Relaxed surfaces of Ni2ZrTe3 (P21/m)

Miller indices refer to the conventional cell with roughly a = 7.5 Å, b = 3.9 Å, c = 10.5 Å, beta = 106.0°. A slab's termination, or an adsorbate's site, needn't be the most stable one. Unless it was free, the lattice is the bulk crystal's, which may come from another functional.

A (10-1) slab (8 Ni, 12 Te and 4 Zr atoms, net moment 4.1 μB), relaxed in r2SCAN+rVV10:
24
Lattice="3.8952 0 0 0 11.0471 0 0 0 25.4974" pbc="T T F"
Te 2.921 4.313 7.5
Te 0.974 7.833 7.489
Te 2.921 0.632 7.698
Ni 2.921 6.688 8.647
Ni 0.974 0.646 9.343
Zr 2.921 9.319 9.259
Ni 2.921 2.511 9.386
Zr 0.974 4.902 9.475
Ni 0.974 7.538 10.105
Te 0.974 2.534 11.024
Te 2.921 6.384 11.242
Te 0.974 9.907 11.244
Te 2.921 1.14 14.253
Te 0.974 4.663 14.255
Te 2.921 8.513 14.473
Ni 2.921 3.509 15.393
Zr 2.921 6.145 16.023
Ni 0.974 8.537 16.112
Zr 0.974 1.728 16.238
Ni 2.921 10.401 16.154
Ni 0.974 4.359 16.85
Te 0.974 10.415 17.8
Te 2.921 3.215 18.009
Te 0.974 6.734 17.998
